Relaxed surfaces of LaGaAc2N3 (P21)

Miller indices refer to the conventional cell with roughly a = 7.8 Å, b = 4.0 Å, c = 18.1 Å, beta = 96.2°. A slab's termination, or an adsorbate's site, needn't be the most stable one. Unless it was free, the lattice is the bulk crystal's, which may come from another functional.

A (001) slab with Ac4La4N8 beyond the crystal's formula (Ac12Ga4La8N20), relaxed in r2SCAN:
44
Lattice="4.0231 0 0 0 7.7494 0 0 0 41.6721" pbc="T T F"
Ac 1.947 0.969 8.026
Ac 1.949 4.843 8.023
N 3.626 2.906 8.224
N 3.625 6.781 8.224
N 1.688 0.969 10.515
N 1.692 4.843 10.509
La 4.02 2.911 10.58
La 4.02 6.776 10.58
La 2.004 0.968 13.084
N 3.504 2.896 13.1
La 2.014 4.844 13.11
N 3.504 6.791 13.1
Ac 3.94 2.876 15.72
N 1.788 4.843 15.72
Ac 3.94 6.811 15.72
N 1.811 0.969 15.776
N 3.875 2.89 18.298
Ac 1.867 4.843 18.341
N 3.875 6.797 18.298
Ac 1.872 0.969 18.532
Ga 3.879 3.274 20.232
Ga 3.879 6.413 20.232
Ga 1.868 2.538 21.44
Ga 1.868 7.149 21.44
Ac 3.883 4.843 23.141
Ac 3.879 0.969 23.332
N 1.864 2.922 23.374
N 1.864 6.765 23.374
N 3.822 4.843 25.896
N 3.799 0.969 25.952
Ac 1.928 2.936 25.952
Ac 1.928 6.751 25.952
La 0.003 0.968 28.562
N 1.492 2.916 28.572
La 4.016 4.844 28.588
N 1.493 6.771 28.572
La 2.009 2.901 31.092
La 2.008 6.786 31.092
N 3.703 0.969 31.163
N 3.7 4.843 31.157
N 1.614 2.907 33.448
N 1.614 6.78 33.449
Ac 3.961 0.969 33.649
Ac 3.958 4.843 33.646

A (001) slab with Ac8La4N12 beyond the crystal's formula (Ac16Ga4La8N24), relaxed in r2SCAN:
52
Lattice="4.0231 0 0 0 7.7494 0 0 0 47.1454" pbc="T T F"
Ac 3.993 2.905 8.053
Ac 3.993 6.78 8.053
N 1.622 0.968 8.239
N 1.622 4.843 8.239
N 3.824 2.906 10.598
N 3.824 6.78 10.598
Ac 1.994 0.968 10.704
Ac 1.994 4.843 10.704
La 0.009 2.908 13.337
La 0.009 6.778 13.337
N 1.503 0.969 13.391
N 1.504 4.843 13.39
La 2.014 0.968 15.828
N 3.561 2.895 15.799
La 2.024 4.843 15.846
N 3.56 6.791 15.799
N 1.785 0.969 18.528
Ac 3.946 2.878 18.459
N 1.76 4.843 18.471
Ac 3.946 6.809 18.459
N 3.876 2.89 21.033
N 3.876 6.796 21.033
Ac 1.867 4.843 21.081
Ac 1.869 0.969 21.268
Ga 3.88 3.275 22.968
Ga 3.88 6.411 22.968
Ga 1.868 2.537 24.177
Ga 1.868 7.15 24.177
Ac 3.881 4.843 25.877
Ac 3.878 0.969 26.065
N 1.865 2.922 26.112
N 1.865 6.765 26.112
N 3.797 4.844 28.618
N 3.772 0.969 28.675
Ac 1.934 2.935 28.686
Ac 1.934 6.753 28.686
La 0.013 0.969 31.299
N 1.549 2.917 31.346
La 0.002 4.844 31.317
N 1.549 6.771 31.346
N 3.515 0.969 33.755
La 2.021 2.904 33.809
N 3.515 4.844 33.754
La 2.021 6.784 33.809
Ac 4.005 0.969 36.442
Ac 4.005 4.844 36.441
N 1.813 2.906 36.548
N 1.813 6.781 36.547
N 3.633 0.969 38.907
N 3.634 4.844 38.906
Ac 1.981 2.907 39.092
Ac 1.981 6.781 39.092

A (001) slab with Ac12La6N18 beyond the crystal's formula (Ac32Ga10La16N48), relaxed in r2SCAN:
106
Lattice="4.0231 0 0 0 15.4989 0 0 0 50.5475" pbc="T T F"
Ga 1.788 12.597 7.82
Ac 3.858 10.516 9.719
N 1.701 12.588 9.735
Ac 3.858 14.67 9.719
Ac 0.051 2.939 9.758
Ac 0.051 6.748 9.758
N 1.688 0.946 9.945
N 1.688 8.737 9.945
N 1.727 4.842 9.958
N 3.867 2.896 12.278
N 3.867 6.789 12.278
N 3.773 10.684 12.268
Ac 1.881 12.593 12.339
N 3.774 14.501 12.267
Ac 1.991 0.988 12.431
Ac 2.058 4.843 12.436
Ac 1.992 8.698 12.431
La 4.008 10.682 15.028
La 4.008 14.503 15.029
N 1.483 0.962 15.094
La 0.018 2.908 15.073
N 1.513 4.843 15.097
La 0.018 6.778 15.072
N 1.484 8.724 15.094
N 1.537 12.592 15.051
La 2.011 0.948 17.536
N 3.559 2.89 17.504
N 3.559 6.796 17.504
La 2.011 8.738 17.536
N 3.572 10.664 17.494
N 3.572 14.521 17.495
La 2.029 4.843 17.572
La 2.003 12.592 17.553
N 1.795 0.964 20.212
Ac 3.94 2.87 20.167
N 1.768 4.843 20.163
Ac 3.94 6.816 20.166
N 1.795 8.723 20.212
Ac 3.931 10.633 20.169
N 1.775 12.593 20.171
Ac 3.931 14.553 20.17
N 3.873 2.888 22.735
N 3.873 6.797 22.734
N 3.872 10.639 22.738
N 3.872 14.548 22.739
Ac 1.862 4.843 22.782
Ac 1.861 12.593 22.79
Ac 1.865 0.968 22.976
Ac 1.865 8.719 22.975
Ga 3.876 3.273 24.67
Ga 3.876 6.413 24.669
Ga 3.875 11.02 24.672
Ga 3.876 14.166 24.673
Ga 1.864 2.539 25.877
Ga 1.864 7.145 25.874
Ga 1.864 10.29 25.876
Ga 1.864 14.898 25.879
Ac 3.876 4.845 27.571
Ac 3.876 12.592 27.572
Ac 3.874 0.969 27.765
N 1.861 2.924 27.812
N 1.86 6.763 27.809
Ac 3.873 8.718 27.757
N 1.861 10.672 27.81
N 1.861 14.514 27.813
N 3.806 4.849 30.335
N 3.806 12.588 30.336
N 3.779 0.969 30.384
Ac 1.928 2.942 30.381
Ac 1.919 6.758 30.378
N 3.787 8.718 30.376
Ac 1.919 10.678 30.378
Ac 1.928 14.495 30.381
La 0.018 0.969 32.975
N 1.548 2.922 33.043
La 4.022 4.864 33.011
La 4.015 8.718 32.995
La 4.022 12.573 33.012
N 1.548 14.515 33.043
N 1.561 6.79 33.053
N 1.561 10.647 33.053
N 3.525 0.97 35.45
La 2.03 2.904 35.475
N 3.495 4.85 35.454
La 1.997 6.808 35.519
N 3.549 8.719 35.496
La 1.997 10.629 35.519
N 3.495 12.587 35.454
La 2.03 14.533 35.475
Ac 0.047 0.969 38.112
Ac 4.003 4.824 38.117
Ac 4.003 12.613 38.117
Ac 3.893 8.718 38.209
N 1.855 2.916 38.27
N 1.762 6.81 38.281
N 1.762 10.627 38.28
N 1.855 14.522 38.269
N 3.739 0.97 40.589
N 3.7 4.866 40.602
N 3.7 12.574 40.602
Ac 2.062 2.873 40.789
Ac 1.846 6.641 40.829
N 3.713 8.723 40.813
Ac 1.846 10.795 40.828
Ac 2.062 14.563 40.789
Ga 3.8 8.714 42.728

A (001) slab with Ac8Ga4N8 beyond the crystal's formula (Ac16Ga8La4N20), relaxed in r2SCAN:
48
Lattice="4.0231 0 0 0 7.7494 0 0 0 44.0075" pbc="T T F"
Ac 3.946 0.992 7.977
Ac 3.946 4.82 7.977
N 1.665 6.781 8.127
N 1.713 2.906 8.221
N 3.877 0.977 10.449
N 3.877 4.835 10.449
Ac 1.86 6.781 10.576
Ac 1.859 2.906 10.723
Ga 3.882 0.608 12.412
Ga 3.882 5.204 12.412
Ga 1.87 1.356 13.621
Ga 1.87 4.455 13.62
Ac 3.887 6.781 15.315
Ac 3.882 2.906 15.515
N 1.873 0.95 15.554
N 1.872 4.862 15.553
Ac 1.94 0.938 18.127
N 3.78 2.905 18.121
Ac 1.939 4.874 18.127
N 3.809 6.781 18.056
La 0.022 2.909 20.741
N 1.547 0.958 20.784
N 1.548 4.855 20.782
La 0.01 6.778 20.761
La 2.022 0.972 23.246
N 3.559 2.895 23.226
N 3.558 6.792 23.224
La 2.034 4.841 23.266
Ac 3.95 2.875 25.88
N 1.768 4.844 25.887
Ac 3.951 6.812 25.88
N 1.798 0.969 25.952
N 3.884 2.887 28.454
Ac 1.87 4.844 28.492
N 3.884 6.8 28.454
Ac 1.876 0.969 28.692
Ga 3.881 3.294 30.387
Ga 3.882 6.393 30.387
Ga 1.87 2.545 31.596
Ga 1.87 7.142 31.596
Ac 3.871 4.843 33.285
Ac 3.872 0.969 33.431
N 1.865 2.915 33.558
N 1.865 6.772 33.558
N 3.724 4.844 35.786
N 3.676 0.969 35.88
Ac 1.934 2.929 36.03
Ac 1.934 6.758 36.03

A (001) slab with La4N4 beyond the crystal's formula (Ac8Ga4La8N16), relaxed in r2SCAN:
36
Lattice="4.0231 0 0 0 7.7494 0 0 0 36.3032" pbc="T T F"
La 4.012 2.908 7.957
La 4.013 6.779 7.957
N 1.459 0.969 8.104
N 1.454 4.844 8.106
N 3.698 2.894 10.307
N 3.698 6.792 10.307
La 1.99 0.969 10.389
La 2.002 4.844 10.407
Ac 3.933 2.879 13.041
Ac 3.933 6.808 13.041
N 1.761 0.969 13.143
N 1.734 4.844 13.07
N 3.868 2.892 15.611
N 3.868 6.795 15.611
Ac 1.856 4.843 15.666
Ac 1.857 0.969 15.845
Ga 3.873 3.274 17.548
Ga 3.873 6.412 17.548
Ga 1.861 2.538 18.755
Ga 1.861 7.149 18.755
Ac 3.869 4.843 20.458
Ac 3.868 0.969 20.637
N 1.856 2.92 20.692
N 1.856 6.767 20.692
N 3.745 0.969 23.233
N 3.773 4.843 23.161
Ac 1.921 2.933 23.262
Ac 1.921 6.753 23.262
La 4.014 0.969 25.896
La 4.002 4.843 25.914
N 1.687 2.918 25.996
N 1.687 6.769 25.996
N 3.466 0.969 28.197
N 3.471 4.843 28.199
La 2.001 2.904 28.346
La 2.001 6.783 28.346

A (001) slab with Ac16Ga8N14 beyond the crystal's formula (Ac32Ga16La8N38), relaxed in r2SCAN:
94
Lattice="7.7494 0 0 0 8.0463 0 0 0 44.0075" pbc="T T F"
Ac 5.264 3.967 7.498
Ac 0.753 8.034 7.853
Ac 4.613 0.017 7.96
Ac 1.392 4.092 7.972
N 7.038 2.428 8.062
N 6.635 6.38 8.087
N 2.695 6.45 8.242
N 3.375 2.536 8.317
N 4.818 0.108 10.443
N 0.932 0.167 10.43
N 1.086 4.15 10.442
Ac 6.835 2.135 10.508
Ac 6.771 6.194 10.555
Ac 2.924 2.115 10.765
Ac 2.807 6.268 10.76
Ga 5.19 4.153 12.322
Ga 0.54 0.143 12.426
Ga 5.208 0.138 12.417
Ga 0.604 4.15 12.391
Ga 1.339 2.148 13.622
Ga 4.492 2.176 13.622
Ga 4.505 6.136 13.617
Ga 1.331 6.164 13.618
Ac 6.776 0.128 15.347
Ac 6.782 4.15 15.337
Ac 2.917 0.131 15.5
Ac 2.911 4.158 15.508
N 0.936 6.168 15.547
N 0.944 2.147 15.552
N 4.859 2.124 15.565
N 4.856 6.187 15.566
N 2.901 0.224 18.117
N 6.788 0.205 18.054
Ac 0.947 2.078 18.128
Ac 4.869 2.08 18.135
N 2.909 4.249 18.122
N 6.776 4.227 18.062
Ac 0.947 6.103 18.129
Ac 4.87 6.098 18.134
La 2.91 8.018 20.748
N 0.961 2.467 20.788
N 4.859 2.469 20.789
La 2.911 3.994 20.751
La 6.784 4.006 20.765
N 0.958 6.488 20.785
N 4.858 6.498 20.789
La 6.782 8.031 20.765
N 2.898 0.456 23.231
N 6.797 0.454 23.231
N 2.9 4.487 23.23
N 6.799 4.478 23.235
La 0.974 1.994 23.256
La 4.847 1.981 23.27
La 0.975 6.02 23.254
La 4.847 6.007 23.27
Ac 2.888 0.067 25.885
Ac 6.811 0.064 25.891
N 4.848 2.237 25.898
Ac 2.887 4.086 25.885
Ac 6.811 4.09 25.89
N 4.856 6.258 25.902
N 0.982 2.215 25.958
N 0.969 6.24 25.964
N 2.898 0.111 28.454
N 6.813 0.133 28.467
Ac 4.846 2.145 28.511
N 2.901 4.174 28.453
N 6.821 4.155 28.473
Ac 4.841 6.164 28.519
Ac 0.975 2.137 28.682
Ac 0.981 6.161 28.673
Ga 6.418 0.135 30.398
Ga 3.265 0.162 30.397
Ga 3.252 4.123 30.402
Ga 6.426 4.15 30.402
Ga 7.154 2.136 31.628
Ga 2.549 6.171 31.603
Ga 7.217 6.176 31.593
Ga 2.568 2.14 31.698
Ac 4.833 0.101 33.254
Ac 4.95 4.255 33.259
Ac 0.922 0.122 33.511
Ac 0.986 4.18 33.465
N 6.671 2.137 33.577
N 2.939 6.14 33.577
N 6.826 6.2 33.589
N 4.381 0.522 35.702
N 5.062 4.437 35.778
N 1.123 4.367 35.932
N 0.718 0.415 35.958
Ac 6.364 2.078 36.047
Ac 3.145 6.05 36.059
Ac 7.005 6.02 36.166
Ac 2.493 1.953 36.522
